Relaxed surfaces of Ir (Fm-3m)

Miller indices refer to the conventional cell with roughly a = 3.8 Å. A slab's termination, or an adsorbate's site, needn't be the most stable one. Unless it was free, the lattice is the bulk crystal's, which may come from another functional.

A (111) slab with O added as an adsorbate (Ir16O), relaxed in RPBE with the first 8 atoms held:
17
Lattice="5.4959 0 0 -2.7479 4.7596 0 0 0 21.051" pbc="T T F"
Ir 0 0 5.967
Ir 2.748 0 5.967
Ir -1.374 2.38 5.967
Ir 1.374 2.38 5.967
Ir 0 1.587 8.169
Ir 2.748 1.587 8.169
Ir -1.374 3.966 8.169
Ir 1.374 3.966 8.169
Ir 1.376 0.799 10.372
Ir 4.124 0.794 10.399
Ir 0.005 3.172 10.372
Ir 2.746 3.172 10.372
Ir 1.376 2.381 12.576
Ir 2.805 0.033 12.656
Ir 5.442 0.033 12.656
Ir 4.124 2.317 12.656
O -1.372 3.968 13.887

A (111) slab with O added as an adsorbate (Ir16O), relaxed in RPBE with the first 8 atoms held:
17
Lattice="5.4959 0 0 -2.7479 4.7596 0 0 0 21.051" pbc="T T F"
Ir 0 0 5.967
Ir 2.748 0 5.967
Ir -1.374 2.38 5.967
Ir 1.374 2.38 5.967
Ir 0 1.587 8.169
Ir 2.748 1.587 8.169
Ir -1.374 3.966 8.169
Ir 1.374 3.966 8.169
Ir 1.374 0.793 10.35
Ir 4.122 0.789 10.38
Ir 0.003 3.175 10.38
Ir 2.745 3.175 10.38
Ir -1.374 2.38 12.566
Ir 1.374 2.434 12.66
Ir 0.047 4.732 12.66
Ir 2.701 4.732 12.66
O 1.374 0.793 13.902

A (111) slab with CO added as an adsorbate (CIr16O), relaxed in RPBE with the first 8 atoms held:
18
Lattice="5.4959 0 0 -2.7479 4.7596 0 0 0 21.051" pbc="T T F"
Ir 0 0 5.967
Ir 2.748 0 5.967
Ir -1.374 2.38 5.967
Ir 1.374 2.38 5.967
Ir 0 1.587 8.169
Ir 2.748 1.587 8.169
Ir -1.374 3.966 8.169
Ir 1.374 3.966 8.169
Ir 1.374 0.795 10.377
Ir 4.122 0.8 10.389
Ir -0.004 3.173 10.389
Ir 2.752 3.173 10.389
Ir 0.006 0.007 12.574
Ir 2.742 0.007 12.574
Ir 1.374 2.376 12.574
Ir -1.374 2.383 12.84
C -1.374 2.386 14.685
O -1.374 2.388 15.847

A (111) slab with CO added as an adsorbate (CIr16O), relaxed in RPBE with the first 8 atoms held:
18
Lattice="5.4959 0 0 -2.7479 4.7596 0 0 0 21.051" pbc="T T F"
Ir 0 0 5.967
Ir 2.748 0 5.967
Ir -1.374 2.38 5.967
Ir 1.374 2.38 5.967
Ir 0 1.587 8.169
Ir 2.748 1.587 8.169
Ir -1.374 3.966 8.169
Ir 1.374 3.966 8.169
Ir 1.384 0.788 10.368
Ir 4.112 0.788 10.368
Ir 0 3.185 10.368
Ir 2.748 3.173 10.386
Ir 2.748 0 12.551
Ir 0 0.033 12.655
Ir -1.346 2.364 12.655
Ir 1.346 2.364 12.655
C 2.747 3.172 14.047
O 2.748 3.173 15.243
